Relaxed point defects in CrTaB2 (Cmcm)

Each is one defect in a periodic cell, named by the atoms that it adds and removes. Nearby atoms may have rearranged, and its site needn't be the most stable one. Unless it was free, the lattice is the bulk crystal's, which may come from another functional.

Cu in place of one Ta atom (B48Cr24CuTa23, net moment 0.3 μB), relaxed in r2SCAN:
96
Lattice="0 0 9.6241 0 10.2232 0 -9.597 0 -4.8121" pbc="T T T"
Ta -7.999 2.341 -3.609
Cr -7.998 9.749 -3.609
B -6.407 0.836 -2.716
B -8.023 5.965 -2.722
B -7.999 4.278 -2.096
B -4.801 4.268 -2.098
B -6.404 9.375 -2.096
Cr -8.001 0.474 -1.198
Cr -4.798 0.468 -1.203
Ta -6.397 2.768 -1.201
Ta -3.2 2.768 -1.205
Cr -6.4 5.577 -1.204
Cr -3.197 5.577 -1.202
Ta -8.014 7.88 -1.206
Ta -4.798 7.879 -1.203
B -7.996 4.271 -0.306
B -4.796 4.268 -0.308
B -1.598 4.278 -0.31
B -6.405 9.371 -0.308
B -3.193 9.375 -0.31
B -6.395 0.838 0.308
B -3.19 0.836 0.31
B 0 0.838 0.308
B -7.998 5.951 0.309
B -4.789 5.954 0.309
B -1.574 5.965 0.316
Ta -7.996 2.339 1.203
Ta -4.795 2.339 1.203
Ta -1.598 2.341 1.203
Cr -6.392 4.641 1.203
Cr -3.189 4.638 1.203
Cr 0 4.649 1.203
Ta -6.393 7.446 1.203
Ta -3.18 7.46 1.203
Cu 0 7.475 1.203
Cr -7.998 9.741 1.203
Cr -4.792 9.748 1.203
Cr -1.598 9.749 1.203
B -6.395 0.838 2.098
B -3.19 0.836 2.096
B 0 0.838 2.098
B -7.998 5.951 2.097
B -4.789 5.954 2.097
B -1.574 5.965 2.09
B -7.996 4.271 2.712
B -4.796 4.268 2.714
B -1.598 4.278 2.716
B -6.405 9.371 2.714
B -3.193 9.375 2.716
B 0 9.405 2.73
Cr -8.001 0.474 3.604
Cr -4.798 0.468 3.609
Cr -1.596 0.474 3.614
Ta -6.397 2.768 3.607
Ta -3.2 2.768 3.611
Ta 0 2.777 3.608
Cr -6.4 5.577 3.61
Cr -3.197 5.577 3.608
Cr 0 5.599 3.606
Ta -8.014 7.88 3.612
Ta -4.798 7.879 3.609
Ta -1.583 7.88 3.606
B -7.999 4.278 4.502
B -4.801 4.268 4.504
B -1.601 4.271 4.506
B -6.404 9.375 4.502
B -3.192 9.371 4.504
B 0 9.383 4.501
B -6.407 0.836 5.122
B -3.202 0.838 5.12
B 0 0.845 5.122
B -8.023 5.965 5.129
B -4.808 5.954 5.121
B -1.599 5.951 5.121
Ta -4.802 2.339 6.015
Ta -1.601 2.339 6.015
Cr -6.408 4.638 6.015
Cr -3.205 4.641 6.015
Cr 0 4.632 6.015
Ta -3.204 7.446 6.015
Ta -6.417 7.46 6.015
Ta 0 7.452 6.015
Cr -4.805 9.748 6.015
Cr -1.599 9.741 6.015
B -3.202 0.838 6.91
B 0 0.845 6.908
B -4.808 5.954 6.909
B -1.599 5.951 6.909
B -1.601 4.271 7.525
B -3.192 9.371 7.526
B 0 9.383 7.529
Cr -1.596 0.474 8.417
Ta 0 2.777 8.422
Cr 0 5.599 8.424
Ta -1.583 7.88 8.424
B 0 9.405 9.301

Cu in place of one Cr atom (B48Cr23CuTa24, net moment 1.2 μB), relaxed in r2SCAN:
96
Lattice="0 0 9.6241 0 10.2232 0 -9.597 0 -4.8121" pbc="T T T"
Ta -7.979 2.32 -3.609
Cr -8.003 9.745 -3.609
B -6.4 0.841 -2.715
B -7.972 5.964 -2.696
B -7.975 4.276 -2.086
B -4.801 4.269 -2.097
B -6.399 9.381 -2.098
Cr -7.993 0.471 -1.199
Cr -4.798 0.474 -1.203
Ta -6.394 2.77 -1.199
Ta -3.203 2.77 -1.207
Cr -6.399 5.582 -1.202
Cr -3.198 5.582 -1.204
Ta -7.993 7.887 -1.197
Ta -4.798 7.886 -1.203
B -7.995 4.273 -0.304
B -4.796 4.269 -0.309
B -1.622 4.276 -0.32
B -6.396 9.384 -0.307
B -3.198 9.381 -0.308
B -6.397 0.843 0.31
B -3.197 0.841 0.309
B 0 0.849 0.301
B -7.991 5.953 0.309
B -4.797 5.955 0.308
B -1.625 5.964 0.29
Ta -8.002 2.345 1.203
Ta -4.796 2.341 1.203
Ta -1.618 2.32 1.203
Cr -6.386 4.643 1.203
Cr -3.214 4.64 1.203
Cu 0 4.556 1.203
Ta 0 7.42 1.203
Ta -6.395 7.456 1.203
Ta -3.2 7.451 1.203
Cr -4.799 9.749 1.203
Cr -1.593 9.745 1.203
Cr -7.996 9.751 1.203
B -6.397 0.843 2.096
B -3.197 0.841 2.097
B 0 0.849 2.105
B -7.991 5.953 2.097
B -4.797 5.955 2.098
B -1.625 5.964 2.116
B -7.995 4.273 2.71
B -4.796 4.269 2.715
B -1.622 4.276 2.726
B -6.396 9.384 2.713
B -3.198 9.381 2.714
B 0 9.377 2.71
Cr -7.993 0.471 3.605
Cr -4.798 0.474 3.609
Cr -1.604 0.471 3.613
Ta -6.394 2.77 3.605
Ta -3.203 2.77 3.613
Ta 0 2.779 3.595
Cr -6.399 5.582 3.608
Cr -3.198 5.582 3.61
Cr 0 5.594 3.614
Ta -7.993 7.887 3.603
Ta -4.798 7.886 3.609
Ta -1.603 7.887 3.615
B -7.975 4.276 4.492
B -4.801 4.269 4.503
B -1.602 4.273 4.508
B -6.399 9.381 4.504
B -3.201 9.384 4.506
B 0 9.381 4.503
B -6.4 0.841 5.121
B -3.2 0.843 5.122
B 0 0.841 5.118
B -7.972 5.964 5.102
B -4.8 5.955 5.12
B -1.606 5.953 5.121
Ta -4.801 2.341 6.015
Ta -1.595 2.345 6.015
Cr -6.383 4.64 6.015
Cr -3.211 4.643 6.015
Cr 0 4.641 6.015
Ta -6.397 7.451 6.015
Ta -3.202 7.456 6.015
Ta 0 7.453 6.015
Cr -4.798 9.749 6.015
Cr -1.601 9.751 6.015
B -3.2 0.843 6.908
B 0 0.841 6.912
B -4.8 5.955 6.91
B -1.606 5.953 6.909
B -1.602 4.273 7.523
B -3.201 9.384 7.525
B 0 9.381 7.527
Cr -1.604 0.471 8.417
Ta 0 2.779 8.436
Cr 0 5.594 8.416
Ta -1.603 7.887 8.415
B 0 9.377 9.321

Cu in place of one B atom (B47Cr24CuTa24, net moment 0.1 μB), relaxed in r2SCAN:
96
Lattice="0 0 9.6241 0 10.2232 0 -9.597 0 -4.8121" pbc="T T T"
Ta -7.944 2.392 -3.572
Cr -7.938 9.701 -3.585
B -6.389 0.839 -2.709
B -7.995 5.957 -2.709
B -7.997 4.282 -2.083
B -4.797 4.271 -2.098
B -6.383 9.377 -2.087
Cr -7.985 0.47 -1.196
Cr -4.789 0.473 -1.203
Ta -6.389 2.774 -1.196
Ta -3.198 2.769 -1.208
Cr -6.395 5.586 -1.202
Cr -3.204 5.584 -1.203
Ta -7.995 7.885 -1.198
Ta -4.802 7.874 -1.202
B -7.991 4.276 -0.299
B -4.795 4.272 -0.307
B -1.603 4.277 -0.308
B -6.387 9.377 -0.304
B -3.212 9.373 -0.318
B -6.385 0.839 0.304
B -3.196 0.84 0.311
Cu 0 0.892 0.255
B -7.993 5.958 0.307
B -4.799 5.952 0.307
B -1.601 5.957 0.307
Ta -7.991 2.34 1.197
Ta -4.799 2.343 1.2
Ta -1.653 2.392 1.24
Cr -6.394 4.64 1.202
Cr -3.199 4.644 1.206
Cr 0 4.643 1.208
Ta -6.392 7.448 1.2
Ta -3.199 7.449 1.204
Ta 0 7.441 1.21
Cr -7.991 9.745 1.197
Cr -4.786 9.746 1.198
Cr -1.659 9.701 1.227
B -6.374 0.838 2.079
B -3.208 0.839 2.103
B -7.993 5.958 2.095
B -4.799 5.951 2.1
B -1.602 5.957 2.103
B 0 0.868 2.219
B -7.982 4.284 2.706
B -4.8 4.271 2.714
B -1.6 4.282 2.729
B -6.374 9.367 2.7
B -3.214 9.377 2.725
B 0 9.386 2.712
Cr -7.906 0.449 3.54
Cr -4.808 0.473 3.609
Cr -1.612 0.47 3.616
Ta -6.399 2.769 3.604
Ta -3.208 2.774 3.616
Ta 0 2.783 3.625
Cr -6.393 5.584 3.609
Cr -3.202 5.586 3.61
Cr 0 5.592 3.613
Ta -7.986 7.875 3.6
Ta -4.795 7.874 3.61
Ta -1.602 7.885 3.614
B -7.993 4.277 4.504
B -4.802 4.272 4.506
B -1.606 4.276 4.513
B -6.384 9.373 4.494
B -3.21 9.377 4.508
B 0 9.376 4.515
B -6.401 0.84 5.123
B -3.212 0.839 5.116
B 0 0.838 5.126
B -7.996 5.957 5.119
B -4.798 5.952 5.119
B -1.604 5.958 5.119
Ta -4.798 2.343 6.012
Ta -1.606 2.34 6.009
Cr -6.398 4.644 6.018
Cr -3.203 4.64 6.014
Cr 0 4.647 6.01
Ta -6.398 7.449 6.016
Ta -3.205 7.448 6.012
Ta 0 7.449 6.011
Cr -4.811 9.746 6.01
Cr -1.606 9.745 6.009
B -3.223 0.838 6.891
B 0 0.845 6.937
B -4.798 5.951 6.912
B -1.604 5.958 6.907
B -1.615 4.284 7.518
B -3.223 9.367 7.512
B 0 9.374 7.525
Cr -1.691 0.449 8.352
Ta 0 2.85 8.366
Cr 0 5.598 8.419
Ta -1.611 7.875 8.412
B 0 9.261 9.3
